Relaxed structures from a DFT study of one Mn atom on free-standing monolayer h-BN with a 21.8° tilt boundary of pentagons and heptagons, with N-N bonds

They can include metastable forms and reference structures, such as a clean host or a free molecule. Learned potentials proposed many of the starting structures, and made any amorphous part.

A slab (B48MnN48, net moment 3 μB), relaxed in r2SCAN+rVV10:
97
Lattice="13.253 0 0 0 19.338 0 0 0 14" pbc="T T F"
N 2.945 19.325 5.143
N 9.569 19.325 5.15
N 5.18 0.701 5.331
N 11.806 0.7 5.319
B 3.808 1.094 5.281
B 10.433 1.093 5.284
B 3.808 18.218 5.273
B 10.431 18.217 5.266
N 5.18 18.611 5.327
N 11.806 18.61 5.307
B 1.55 19.325 5.399
B 8.175 19.324 5.414
N 3.315 2.381 5.517
N 9.941 2.379 5.524
N 3.316 16.929 5.499
N 9.941 16.928 5.493
B 12.824 17.639 5.532
N 0.981 17.961 5.543
N 0.981 1.346 5.563
N 7.607 1.347 5.576
B 6.197 1.669 5.567
B 12.824 1.667 5.561
B 1.89 16.801 5.643
B 6.197 17.642 5.557
N 7.607 17.963 5.566
B 1.89 2.507 5.665
B 8.516 2.506 5.674
N 12.329 16.261 5.72
B 8.515 16.803 5.653
N 5.703 3.044 5.767
N 12.329 3.042 5.766
B 4.29 3.39 5.799
B 10.917 3.388 5.802
B 4.29 15.92 5.781
B 10.916 15.916 5.763
N 5.703 16.266 5.752
N 1.42 15.468 5.929
N 8.046 15.469 5.938
N 1.42 3.84 5.955
N 8.046 3.84 5.96
B 0.008 4.116 6.014
B 6.634 4.117 6.016
B 0.008 15.189 5.979
B 6.634 15.193 5.999
N 3.809 4.704 6.125
N 10.436 4.703 6.128
N 3.809 14.605 6.106
N 10.436 14.603 6.096
B 2.373 4.906 6.195
B 9 4.906 6.198
B 2.373 14.402 6.175
B 8.999 14.402 6.174
N 6.165 5.458 6.307
N 12.792 5.456 6.306
B 11.386 13.54 6.343
N 6.165 13.852 6.292
N 12.792 13.851 6.278
B 4.76 5.768 6.368
B 11.387 5.767 6.368
B 4.76 13.542 6.353
N 1.894 6.214 6.547
N 8.521 6.214 6.548
N 1.894 13.096 6.529
N 8.521 13.096 6.531
B 0.473 6.512 6.591
B 7.099 6.512 6.592
B 0.473 12.798 6.573
B 7.099 12.798 6.579
N 4.296 7.107 6.666
N 10.923 7.106 6.666
N 4.296 12.204 6.656
N 10.922 12.204 6.65
B 2.868 7.238 6.831
B 9.495 7.238 6.832
B 5.205 8.25 6.849
B 11.832 8.249 6.848
B 5.205 11.062 6.843
B 11.832 11.062 6.839
B 2.868 12.073 6.82
B 9.495 12.073 6.819
N 6.615 7.865 6.884
N 13.242 7.864 6.882
N 6.615 11.447 6.877
N 13.242 11.447 6.873
N 4.656 9.656 6.98
N 11.283 9.656 6.978
B 0.985 8.827 7.204
B 7.612 8.827 7.205
B 3.215 9.657 7.208
B 9.842 9.657 7.206
B 0.985 10.486 7.2
B 7.612 10.486 7.201
N 2.383 8.481 7.267
N 9.011 8.481 7.266
N 2.383 10.833 7.261
N 9.011 10.833 7.261
Mn 12.303 18.174 8.857

A slab (B48MnN48, net moment 3 μB), relaxed in r2SCAN+rVV10:
97
Lattice="13.253 0 0 0 19.338 0 0 0 14" pbc="T T F"
N 2.904 19.327 5.334
N 9.533 19.327 5.356
N 5.141 0.703 5.512
N 11.768 0.703 5.537
B 3.765 1.097 5.465
B 10.396 1.095 5.487
B 3.765 18.218 5.464
B 10.396 18.22 5.489
N 5.142 18.612 5.511
N 11.768 18.613 5.537
B 1.51 19.327 5.611
B 8.138 19.327 5.613
N 3.276 2.385 5.702
N 9.904 2.384 5.72
N 3.276 16.93 5.701
N 9.904 16.932 5.722
N 0.943 1.349 5.771
N 7.569 1.35 5.767
B 6.161 1.673 5.758
B 12.786 1.671 5.768
B 6.161 17.642 5.759
B 12.786 17.645 5.769
N 0.943 17.966 5.771
N 7.569 17.966 5.768
B 1.851 2.51 5.864
B 8.479 2.51 5.868
B 1.851 16.806 5.864
B 8.478 16.806 5.869
N 5.665 3.047 5.954
N 12.292 3.046 5.968
B 4.252 3.393 5.989
B 10.879 3.392 6
B 4.252 15.923 5.989
B 10.879 15.924 6.002
N 5.665 16.269 5.955
N 12.292 16.27 5.968
N 1.382 3.842 6.156
N 8.008 3.843 6.155
B 6.596 4.12 6.211
B 13.223 4.119 6.216
B 6.596 15.196 6.211
B 13.223 15.197 6.216
N 1.382 15.473 6.156
N 8.008 15.473 6.156
N 3.771 4.706 6.322
N 10.398 4.707 6.327
N 3.771 14.61 6.321
N 10.398 14.609 6.328
B 2.335 4.908 6.396
B 8.962 4.909 6.397
B 2.335 14.407 6.395
B 8.962 14.407 6.398
N 6.128 5.459 6.505
N 12.754 5.459 6.509
N 6.128 13.856 6.505
N 12.754 13.856 6.509
B 4.722 5.77 6.567
B 11.349 5.77 6.571
B 4.722 13.546 6.567
B 11.349 13.545 6.571
N 1.856 6.216 6.75
N 8.482 6.216 6.749
N 1.856 13.1 6.749
N 8.482 13.099 6.75
B 0.435 6.514 6.795
B 7.061 6.514 6.793
B 0.435 12.802 6.795
B 7.061 12.801 6.793
N 4.258 7.108 6.868
N 10.885 7.109 6.871
N 4.258 12.207 6.868
N 10.885 12.207 6.871
B 2.831 7.239 7.035
B 9.457 7.24 7.036
B 2.831 12.076 7.034
B 9.457 12.076 7.036
N 6.577 7.866 7.088
N 13.204 7.866 7.089
B 5.168 8.251 7.053
B 11.795 8.251 7.055
B 5.168 11.064 7.053
B 11.795 11.064 7.055
N 6.577 11.45 7.088
N 13.204 11.449 7.089
N 4.619 9.658 7.186
N 11.245 9.658 7.188
B 0.948 8.828 7.411
B 7.574 8.828 7.41
B 3.178 9.658 7.414
B 9.804 9.658 7.416
B 0.948 10.488 7.411
B 7.574 10.488 7.41
N 2.346 8.482 7.471
N 8.972 8.482 7.472
N 2.346 10.834 7.471
N 8.972 10.834 7.472
Mn 4.811 0.015 8.666

A slab (B48MnN48, net moment 3 μB), relaxed in r2SCAN+rVV10:
97
Lattice="13.253 0 0 0 19.338 0 0 0 14" pbc="T T F"
N 9.572 0 5.334
N 2.947 0 5.357
N 5.183 0.714 5.538
N 11.809 0.714 5.511
B 3.81 1.107 5.489
B 10.433 1.108 5.464
B 3.81 18.231 5.489
B 10.433 18.23 5.464
N 5.183 18.624 5.538
N 11.809 18.624 5.51
B 1.553 0 5.614
B 8.178 0 5.611
N 3.318 2.395 5.722
N 9.944 2.396 5.702
N 3.318 16.943 5.721
N 9.944 16.942 5.701
N 0.983 1.361 5.769
N 7.611 1.36 5.772
B 6.201 1.682 5.769
B 12.828 1.685 5.758
B 6.201 17.656 5.769
B 12.828 17.653 5.758
N 0.983 17.977 5.768
N 7.611 17.978 5.771
B 1.893 2.521 5.87
B 8.519 2.521 5.864
B 1.893 16.816 5.869
B 8.519 16.817 5.864
N 5.706 3.057 5.969
N 12.332 3.058 5.955
B 4.294 3.403 6.002
B 10.919 3.404 5.989
B 4.294 15.935 6.001
B 10.919 15.934 5.988
N 5.706 16.281 5.968
N 12.332 16.28 5.954
N 1.423 3.854 6.157
N 8.05 3.853 6.156
B 0.011 4.131 6.212
B 6.638 4.13 6.217
B 0.011 15.207 6.211
B 6.638 15.208 6.216
N 1.423 15.484 6.156
N 8.05 15.485 6.155
N 3.812 4.718 6.329
N 10.439 4.717 6.322
N 3.812 14.62 6.327
N 10.439 14.621 6.321
B 2.376 4.92 6.399
B 9.003 4.919 6.396
B 2.376 14.418 6.397
B 9.003 14.418 6.395
N 6.169 5.47 6.51
N 12.795 5.47 6.506
N 6.169 13.867 6.509
N 12.795 13.867 6.505
B 4.763 5.781 6.572
B 11.39 5.781 6.568
B 4.763 13.556 6.571
B 11.39 13.557 6.567
N 1.897 13.11 6.75
N 8.524 13.111 6.749
N 1.897 6.227 6.751
N 8.524 6.227 6.75
B 0.476 6.525 6.795
B 7.103 6.525 6.796
B 0.476 12.813 6.793
B 7.103 12.813 6.795
N 4.299 7.12 6.872
N 10.926 7.119 6.869
N 4.299 12.218 6.871
N 10.926 12.219 6.868
B 2.872 7.251 7.037
B 9.498 7.25 7.035
B 2.872 12.087 7.036
B 9.498 12.088 7.035
N 6.619 7.877 7.09
N 13.245 7.877 7.089
B 5.209 8.262 7.056
B 11.835 8.262 7.054
B 5.209 11.075 7.055
B 11.835 11.076 7.053
N 6.619 11.461 7.089
N 13.245 11.461 7.088
N 4.66 9.669 7.189
N 11.287 9.669 7.186
B 0.988 8.839 7.411
B 7.615 8.839 7.411
B 3.219 9.669 7.416
B 9.846 9.669 7.414
B 0.988 10.499 7.411
B 7.615 10.499 7.411
N 2.387 8.493 7.473
N 9.014 8.493 7.472
N 2.387 10.845 7.472
N 9.014 10.845 7.471
Mn 11.485 0.015 8.666

A slab (B48MnN48, net moment 3 μB), relaxed in r2SCAN+rVV10:
97
Lattice="13.253 0 0 0 19.338 0 0 0 14" pbc="T T F"
Mn 0.299 18.606 5.006
N 2.937 19.335 6.674
B 1.492 0.018 6.792
N 9.557 19.331 6.82
B 3.787 1.101 6.879
B 3.783 18.236 6.91
B 10.415 18.221 6.925
N 11.809 18.612 6.926
N 5.164 0.711 6.997
N 11.799 0.717 6.986
B 10.42 1.1 6.968
N 5.161 18.622 7.018
N 3.303 2.397 7.132
B 8.161 19.333 7.109
N 0.968 1.387 7.202
B 12.824 1.696 7.237
N 9.928 2.381 7.238
N 3.297 16.942 7.188
N 9.928 16.942 7.209
N 0.957 17.949 7.213
N 7.593 1.351 7.279
B 6.178 1.674 7.252
B 1.877 2.526 7.315
B 12.808 17.632 7.291
B 6.175 17.659 7.268
N 7.591 17.976 7.274
B 8.501 2.51 7.383
N 5.689 3.052 7.444
B 1.879 16.806 7.367
B 8.497 16.818 7.377
N 12.313 3.056 7.472
B 4.273 3.396 7.456
B 10.902 3.395 7.517
B 4.271 15.942 7.51
B 10.894 15.934 7.533
N 5.684 16.283 7.481
N 12.306 16.277 7.521
N 1.408 3.855 7.64
N 8.032 3.843 7.669
B 6.618 4.122 7.709
B 13.25 4.128 7.714
B 6.615 15.213 7.742
N 1.404 15.487 7.708
N 8.03 15.489 7.685
N 3.795 4.712 7.803
N 10.42 4.708 7.844
B 13.247 15.207 7.774
B 2.36 4.918 7.879
B 8.984 4.91 7.909
B 2.359 14.421 7.948
B 8.979 14.421 7.933
N 3.792 14.63 7.865
N 10.416 14.625 7.873
N 6.151 5.464 7.999
N 12.778 5.467 8.013
N 6.148 13.872 8.039
B 4.744 5.774 8.055
B 11.372 5.775 8.08
B 4.742 13.563 8.104
B 11.369 13.56 8.121
N 12.775 13.871 8.069
N 1.88 6.226 8.238
N 8.505 6.221 8.252
B 0.459 6.522 8.291
B 7.083 6.519 8.289
B 0.457 12.814 8.347
B 7.081 12.815 8.32
N 1.878 13.115 8.303
N 8.502 13.113 8.282
N 4.282 7.115 8.357
N 10.907 7.115 8.377
N 4.279 12.222 8.4
N 10.906 12.22 8.407
B 2.854 7.247 8.522
B 9.479 7.245 8.536
B 5.19 8.257 8.547
N 6.599 7.872 8.581
N 13.227 7.875 8.589
B 11.817 8.258 8.561
B 5.189 11.075 8.568
B 11.816 11.074 8.583
N 6.598 11.46 8.602
N 13.226 11.46 8.626
B 2.853 12.088 8.572
B 9.477 12.087 8.562
N 4.641 9.666 8.689
N 11.267 9.666 8.7
B 0.971 8.834 8.911
B 7.594 8.834 8.904
B 3.201 9.664 8.919
B 9.825 9.665 8.92
B 0.971 10.494 8.931
B 7.594 10.494 8.914
N 2.37 8.489 8.963
N 8.993 8.489 8.966
N 2.37 10.84 8.994
N 8.992 10.84 8.981

A slab (B48MnN48, net moment 3 μB), relaxed in r2SCAN+rVV10:
97
Lattice="13.253 0 0 0 19.338 0 0 0 14" pbc="T T F"
Mn 13.172 16.268 4.524
N 2.934 0 7.354
N 9.563 -0.001 7.351
N 5.171 0.714 7.525
N 11.798 0.715 7.538
B 3.798 1.107 7.48
B 10.425 1.107 7.481
B 3.797 18.231 7.485
B 10.425 18.232 7.491
N 5.17 18.623 7.528
N 11.799 18.625 7.547
B 1.542 0.002 7.625
B 8.168 0 7.61
N 3.306 2.395 7.712
N 9.933 2.396 7.709
N 3.305 16.944 7.725
N 9.934 16.944 7.73
N 0.972 1.362 7.777
N 7.599 1.361 7.764
B 6.189 1.683 7.756
B 12.816 1.684 7.767
B 6.188 17.655 7.762
B 12.816 17.661 7.791
N 0.973 17.98 7.796
N 7.598 17.977 7.77
B 1.881 2.522 7.865
B 8.507 2.522 7.857
B 1.881 16.819 7.884
B 8.507 16.817 7.871
N 5.694 3.059 7.953
N 12.321 3.059 7.959
B 4.282 3.405 7.988
B 10.908 3.405 7.989
B 4.281 15.934 8
B 10.907 15.937 8.018
N 5.694 16.28 7.963
N 12.321 16.286 7.997
N 1.411 3.856 8.149
N 8.038 3.856 8.143
B -0.001 4.133 8.207
B 6.626 4.132 8.201
B 0 15.21 8.239
B 6.625 15.207 8.212
N 1.411 15.487 8.177
N 8.037 15.484 8.157
N 3.801 4.72 8.315
N 10.427 4.72 8.314
N 3.8 14.62 8.329
N 10.427 14.622 8.338
B 2.365 4.922 8.387
B 8.991 4.922 8.384
B 2.365 14.418 8.406
B 8.99 14.418 8.4
N 6.157 5.473 8.495
N 12.783 5.473 8.498
N 6.157 13.866 8.505
N 12.783 13.869 8.524
B 4.752 5.783 8.558
B 11.378 5.784 8.56
B 4.751 13.555 8.569
B 11.378 13.557 8.581
N 1.886 6.229 8.741
N 8.512 6.229 8.739
B 0.464 6.527 8.787
B 7.091 6.527 8.784
B 0.465 12.813 8.804
B 7.09 12.812 8.793
N 1.886 13.11 8.757
N 8.511 13.11 8.751
N 4.288 7.121 8.862
N 10.914 7.121 8.863
N 4.287 12.217 8.87
N 10.914 12.218 8.875
B 2.86 7.252 9.029
B 9.486 7.252 9.028
B 5.197 8.263 9.048
B 2.86 12.086 9.039
B 9.486 12.087 9.038
N 6.607 7.878 9.082
N 13.233 7.878 9.085
B 11.824 8.263 9.051
B 5.197 11.075 9.053
B 11.824 11.075 9.058
N 6.607 11.46 9.088
N 13.233 11.46 9.094
N 4.648 9.669 9.186
N 11.274 9.669 9.188
B 0.977 8.839 9.41
B 7.603 8.839 9.408
B 3.207 9.668 9.415
B 9.833 9.668 9.415
B 0.977 10.498 9.414
B 7.603 10.498 9.411
N 2.376 8.492 9.471
N 9.002 8.492 9.469
N 2.376 10.844 9.476
N 9.001 10.844 9.474

A slab (B48MnN48, net moment 3 μB), relaxed in r2SCAN+rVV10:
97
Lattice="13.253 0 0 0 19.338 0 0 0 14" pbc="T T F"
Mn 1.152 17.373 4.949
N 2.943 0.006 6.858
N 9.559 0.013 6.936
B 3.813 18.226 6.98
B 1.546 0.02 7.119
N 5.173 0.718 7.135
N 11.798 0.726 7.09
B 3.804 1.111 7.057
B 10.423 1.119 7.056
B 1.888 16.744 7.064
N 3.335 16.924 7.117
B 10.417 18.244 7.063
N 5.178 18.629 7.091
N 11.79 18.637 7.104
B 8.166 0.009 7.202
N 0.961 17.989 7.15
N 0.977 1.37 7.323
B 12.818 1.693 7.323
N 3.311 2.395 7.314
N 9.934 2.406 7.293
N 9.936 16.952 7.285
B 6.194 17.658 7.322
B 12.804 17.661 7.271
N 7.6 1.369 7.365
B 6.19 1.687 7.367
B 1.887 2.53 7.446
B 8.51 16.824 7.437
N 7.602 17.985 7.352
B 8.508 2.529 7.455
N 12.325 3.066 7.532
B 4.293 15.925 7.457
B 10.913 15.936 7.527
N 5.705 16.28 7.489
N 12.329 16.279 7.451
N 5.697 3.061 7.572
B 4.285 3.405 7.602
B 10.911 3.413 7.571
N 1.418 15.45 7.562
N 1.416 3.86 7.739
N 8.041 3.861 7.748
B 0.015 15.194 7.685
B 6.632 15.208 7.749
N 8.044 15.489 7.709
B 0.003 4.139 7.789
B 6.629 4.136 7.813
N 3.809 14.606 7.777
N 3.804 4.72 7.925
N 10.431 4.726 7.904
B 2.37 14.406 7.854
B 8.998 14.422 7.941
N 10.434 14.623 7.859
B 2.369 4.926 7.987
B 8.995 4.928 7.981
N 6.164 13.866 8.031
N 12.79 13.867 8.025
N 6.161 5.476 8.102
N 12.788 5.478 8.085
B 11.383 5.79 8.146
B 4.756 13.554 8.068
B 11.386 13.559 8.104
B 4.755 5.787 8.163
N 1.89 6.234 8.337
N 8.517 6.235 8.333
B 0.473 12.815 8.319
B 7.097 12.817 8.335
N 1.893 13.11 8.263
N 8.519 13.116 8.296
B 0.469 6.534 8.375
B 7.095 6.533 8.38
N 10.919 7.128 8.446
N 4.294 12.219 8.394
N 10.921 12.225 8.419
N 4.292 7.126 8.455
B 2.864 7.259 8.62
B 9.492 7.26 8.614
B 5.202 8.271 8.631
B 11.829 8.272 8.627
B 5.203 11.082 8.601
B 11.831 11.083 8.608
N 6.613 11.467 8.639
N 13.24 11.467 8.635
B 2.866 12.092 8.566
B 9.493 12.095 8.588
N 6.612 7.886 8.667
N 13.239 7.886 8.666
N 4.653 9.677 8.752
N 11.28 9.678 8.753
N 9.008 8.504 9.047
B 7.609 8.85 8.984
B 0.982 8.85 8.985
B 3.213 9.68 8.982
B 9.84 9.68 8.983
B 0.983 10.51 8.97
B 7.609 10.509 8.973
N 2.382 10.857 9.028
N 9.008 10.855 9.033
N 2.38 8.504 9.051

A slab (B48MnN48, net moment 3 μB), relaxed in r2SCAN+rVV10:
97
Lattice="13.253 0 0 0 19.338 0 0 0 14" pbc="T T F"
Mn 0.021 19.312 5.008
N 2.93 0.003 6.658
B 1.485 0.004 6.795
N 9.56 0.002 6.788
N 11.81 0.729 6.922
B 3.78 1.103 6.886
B 10.418 1.113 6.921
B 3.78 18.239 6.874
B 10.418 18.228 6.907
N 11.81 18.613 6.911
N 5.16 0.715 6.989
N 5.16 18.625 6.981
B 8.162 0.001 7.082
N 3.298 16.944 7.15
N 0.964 1.383 7.249
B 6.175 1.676 7.248
N 3.298 2.395 7.174
N 9.93 2.388 7.218
N 9.93 16.95 7.192
B 6.175 17.663 7.232
N 0.964 17.956 7.235
N 7.593 17.982 7.245
N 7.593 1.356 7.259
B 12.825 1.703 7.279
B 1.878 16.815 7.349
B 12.824 17.636 7.266
B 1.878 2.523 7.371
B 8.499 2.514 7.374
N 5.687 16.285 7.438
B 8.499 16.824 7.35
N 5.687 3.052 7.464
N 12.311 3.055 7.521
B 4.271 3.393 7.495
B 10.9 3.397 7.538
B 4.271 15.944 7.467
B 10.899 15.94 7.51
N 12.311 16.282 7.497
N 1.407 3.848 7.708
N 8.032 3.844 7.683
B 6.617 4.121 7.732
B 6.617 15.216 7.703
B 13.25 15.211 7.749
N 1.406 15.489 7.68
N 8.032 15.493 7.652
B 13.25 4.125 7.777
N 3.793 14.63 7.826
N 10.419 14.63 7.847
N 3.794 4.706 7.857
N 10.419 4.706 7.879
B 2.36 4.913 7.943
B 8.982 4.91 7.936
B 2.36 14.424 7.913
B 8.982 14.426 7.904
N 6.151 5.462 8.032
N 6.15 13.875 8.003
N 12.777 13.874 8.045
N 12.777 5.463 8.073
B 4.744 5.771 8.098
B 11.371 5.772 8.126
B 4.744 13.566 8.07
B 11.371 13.565 8.098
N 1.88 6.221 8.299
N 8.505 6.22 8.284
B 0.459 6.52 8.347
B 7.083 6.519 8.318
B 0.459 12.817 8.323
B 7.082 12.819 8.292
N 1.88 13.116 8.271
N 8.504 13.117 8.254
N 4.281 7.113 8.396
N 10.907 7.114 8.413
N 4.281 12.225 8.374
N 10.907 12.224 8.391
B 2.855 12.091 8.546
B 9.478 12.092 8.543
B 2.855 7.248 8.567
B 9.478 7.247 8.565
N 6.599 7.874 8.601
N 13.227 7.875 8.629
B 5.19 8.259 8.568
B 11.817 8.26 8.59
B 5.19 11.08 8.555
B 11.817 11.079 8.577
N 6.599 11.465 8.585
N 13.227 11.464 8.613
N 4.643 9.67 8.693
N 11.268 9.67 8.709
B 0.973 8.841 8.935
B 7.594 8.841 8.914
B 3.203 9.671 8.925
B 9.825 9.671 8.924
B 0.973 10.501 8.927
B 7.594 10.501 8.905
N 2.371 8.495 8.992
N 8.992 8.495 8.982
N 2.371 10.847 8.98
N 8.992 10.847 8.969

A slab (B48MnN48, net moment 3 μB), relaxed in r2SCAN+rVV10:
97
Lattice="13.253 0 0 0 19.338 0 0 0 14" pbc="T T F"
B 12.755 1.817 5.842
N 11.847 0.776 5.918
N 12.315 3.207 5.9
N 9.925 2.366 6.021
B 10.875 3.456 6.022
B 3.777 1.073 6.187
B 10.492 1.058 6.224
N 3.294 2.387 6.18
B 1.874 2.567 6.239
B 13.246 4.248 6.22
N 2.895 19.304 6.245
N 5.152 0.692 6.315
N 0.919 1.418 6.281
B 8.518 2.517 6.283
B 4.285 3.412 6.342
N 1.402 3.923 6.287
N 10.405 4.786 6.33
N 7.62 1.352 6.449
B 6.201 1.661 6.374
N 5.694 3.053 6.365
N 8.033 3.876 6.393
B 1.487 19.32 6.446
B 6.625 4.146 6.497
N 3.798 4.751 6.536
B 2.364 4.976 6.546
B 8.977 4.965 6.519
N 12.773 5.569 6.537
B 3.774 18.23 6.526
N 5.154 18.617 6.509
B 11.358 5.845 6.621
N 6.149 5.493 6.743
B 8.249 0.033 6.763
B 4.748 5.808 6.808
B 6.196 17.692 6.826
N 9.682 0.082 6.93
N 1.877 6.277 6.898
N 8.499 6.26 6.917
B 0.455 6.579 6.948
N 3.27 16.977 6.867
N 0.892 18.016 6.912
N 7.612 18.029 6.933
B 7.082 6.542 7.04
N 5.683 16.316 7.042
B 1.837 16.845 6.984
N 10.898 7.144 7.062
B 4.266 15.964 7.084
B 8.512 16.873 7.144
N 4.28 7.131 7.158
B 6.615 15.227 7.227
B 13.232 15.179 7.23
N 1.388 15.493 7.208
N 8.026 15.507 7.215
N 12.292 16.247 7.181
B 2.851 7.256 7.308
B 9.474 7.255 7.274
N 3.786 14.632 7.332
N 10.4 14.609 7.338
B 10.877 15.957 7.297
N 9.926 17.03 7.326
N 6.596 7.864 7.443
N 13.221 7.881 7.392
B 11.807 8.255 7.389
B 11.356 13.529 7.431
N 12.766 13.824 7.375
N 6.142 13.866 7.426
B 2.349 14.42 7.372
B 8.967 14.416 7.379
B 12.745 17.614 7.355
B 5.187 8.249 7.455
B 4.738 13.552 7.477
B 10.478 18.336 7.46
N 10.893 12.174 7.611
B 0.451 12.769 7.601
B 7.072 12.788 7.626
N 1.871 13.085 7.611
N 8.49 13.08 7.6
N 4.633 9.63 7.736
N 11.257 9.625 7.692
B 5.183 11.04 7.74
B 11.808 11.029 7.697
N 4.274 12.194 7.667
Mn 12.728 0.762 7.8
N 6.591 11.416 7.81
N 13.219 11.403 7.788
B 2.846 12.047 7.823
B 9.468 12.039 7.791
N 2.361 8.436 7.882
N 8.992 8.431 7.867
B 0.962 8.786 7.854
B 7.594 8.783 7.861
B 9.82 9.606 7.937
B 3.193 9.61 7.967
B 0.964 10.428 8.046
B 7.589 10.43 8.044
N 11.812 18.483 8.001
N 8.989 10.767 8.138
N 2.362 10.771 8.158

A slab (B48MnN48, net moment 1 μB), relaxed in r2SCAN+rVV10:
97
Lattice="13.253 0 0 0 19.338 0 0 0 14" pbc="T T F"
B 12.769 1.885 5.689
N 0.992 1.542 5.755
N 12.317 3.244 5.766
B 1.57 0.219 5.883
N 11.897 0.806 5.89
N 3.354 2.389 5.902
B 1.943 2.663 5.871
B 3.829 1.054 6.013
B 10.887 3.454 6.009
N 1.443 3.992 6.009
B 0.014 4.288 6.036
N 2.925 19.27 6.036
N 9.959 2.339 6.063
B 10.523 1.028 6.234
B 4.326 3.41 6.198
N 5.162 0.661 6.34
B 8.546 2.484 6.333
N 5.722 3.03 6.333
N 10.42 4.775 6.333
B 6.22 1.633 6.407
N 8.06 3.844 6.431
N 3.828 4.753 6.397
B 2.398 5.018 6.363
N 12.79 5.589 6.426
N 7.64 1.323 6.517
B 6.651 4.121 6.498
B 8.995 4.944 6.542
B 11.374 5.846 6.59
N 6.171 5.471 6.725
B 4.771 5.8 6.741
B 3.706 18.223 6.685
N 5.11 18.608 6.694
N 9.708 0.003 6.84
N 1.899 6.297 6.77
B 0.473 6.594 6.849
B 8.259 19.333 6.821
N 8.514 6.239 6.923
B 7.096 6.522 7.035
Mn 13.179 0.098 7.099
N 4.299 7.122 7.102
N 10.911 7.133 7.067
B 6.165 17.699 7.075
N 7.6 18.027 7.143
B 2.87 7.255 7.229
B 9.486 7.237 7.277
N 3.214 17.044 7.29
N 6.603 7.842 7.435
N 13.233 7.872 7.356
B 11.817 8.245 7.414
N 5.652 16.341 7.376
B 5.197 8.236 7.451
B 4.223 16.016 7.491
B 8.493 16.888 7.51
B 6.589 15.248 7.574
N 8.005 15.526 7.621
B 10.481 18.355 7.555
N 6.125 13.878 7.732
B 1.805 16.87 7.714
N 2.374 8.41 7.84
N 4.642 9.609 7.787
N 11.261 9.604 7.791
B 4.72 13.569 7.807
B 8.941 14.427 7.821
N 3.769 14.665 7.773
N 9.899 17.065 7.79
N 8.994 8.411 7.862
B 0.977 8.756 7.851
B 7.595 8.759 7.861
B 5.176 11.029 7.883
B 11.806 11.01 7.941
N 4.266 12.189 7.918
B 7.055 12.785 7.873
N 8.471 13.075 7.91
B 2.339 14.421 7.916
N 1.382 15.491 7.947
N 0.855 17.916 7.943
B 3.204 9.573 8.016
B 9.818 9.579 7.996
N 6.582 11.4 7.953
B 9.453 12.023 8.043
N 10.887 12.164 7.96
B 11.341 13.534 7.998
N 10.367 14.62 7.951
B 10.831 15.971 8.018
N 11.808 18.608 8.021
B 7.579 10.397 8.109
N 13.217 11.365 8.075
B 2.847 12.016 8.107
B 0.448 12.744 8.074
N 1.869 13.065 8.056
N 12.754 13.811 8.056
B 13.227 15.166 8.09
B 0.972 10.373 8.19
N 8.974 10.723 8.233
N 12.245 16.195 8.204
B 12.739 17.527 8.173
N 2.371 10.709 8.311

A slab (B48MnN48, net moment 3 μB), relaxed in r2SCAN+rVV10:
97
Lattice="13.253 0 0 0 19.338 0 0 0 14" pbc="T T F"
N 9.557 0.007 5.332
N 2.932 0.007 5.351
B 10.418 18.235 5.441
N 5.168 0.718 5.545
N 11.794 0.719 5.519
B 3.795 1.111 5.505
B 10.418 1.113 5.48
B 3.795 18.236 5.463
N 5.168 18.628 5.519
N 11.794 18.628 5.494
B 1.537 0.003 5.609
B 8.162 0.003 5.607
N 9.929 2.397 5.738
N 3.303 16.944 5.673
N 9.929 16.942 5.656
B 6.185 17.657 5.736
B 12.813 17.654 5.726
N 0.968 17.978 5.74
N 7.595 17.978 5.744
N 0.968 1.362 5.786
N 7.596 1.361 5.789
B 6.185 1.682 5.792
B 12.813 1.685 5.78
N 3.303 2.394 5.759
B 1.878 16.816 5.823
B 8.503 16.817 5.819
B 1.877 2.52 5.905
B 8.503 2.52 5.899
B 4.278 15.933 5.946
B 10.904 15.932 5.935
N 5.691 16.279 5.916
N 12.317 16.278 5.904
N 5.691 3.055 6.009
N 12.317 3.056 5.994
B 4.278 3.401 6.046
B 10.904 3.402 6.032
N 1.407 15.481 6.098
N 8.034 15.482 6.098
N 1.407 3.851 6.203
N 8.034 3.85 6.202
B 6.622 15.205 6.159
B 13.248 15.204 6.154
B 6.622 4.127 6.262
B 13.248 4.128 6.257
B 2.361 14.414 6.337
B 8.987 14.415 6.335
N 3.797 14.617 6.266
N 10.423 14.617 6.261
N 3.797 4.714 6.378
N 10.423 4.714 6.37
B 2.361 4.916 6.447
B 8.987 4.916 6.443
N 12.78 13.864 6.446
B 4.748 13.553 6.514
B 11.374 13.554 6.511
N 6.153 13.864 6.45
N 6.153 5.467 6.556
N 12.78 5.467 6.552
B 4.748 5.779 6.616
B 11.374 5.779 6.611
B 0.46 12.811 6.74
B 7.087 12.811 6.742
N 1.882 13.108 6.691
N 8.508 13.108 6.692
N 1.882 6.225 6.796
N 8.509 6.224 6.794
B 0.46 6.524 6.834
B 7.087 6.524 6.835
N 4.284 12.217 6.824
N 10.911 12.218 6.822
N 4.284 7.119 6.905
N 10.91 7.119 6.902
B 5.194 11.077 7.025
B 11.82 11.077 7.023
B 2.856 12.088 6.989
B 9.483 12.088 6.988
B 2.856 7.252 7.069
B 9.483 7.252 7.067
N 6.603 7.879 7.113
N 13.229 7.879 7.112
B 5.194 8.264 7.072
B 11.82 8.264 7.07
N 6.603 11.462 7.052
N 13.23 11.462 7.05
N 4.644 9.673 7.181
N 11.271 9.673 7.179
B 0.973 8.846 7.418
B 7.6 8.846 7.419
B 3.203 9.676 7.408
B 9.83 9.676 7.407
B 0.973 10.505 7.388
B 7.6 10.505 7.389
N 2.371 10.852 7.443
N 8.998 10.852 7.442
N 2.372 8.501 7.487
N 8.999 8.501 7.485
Mn 11.457 19.322 8.668
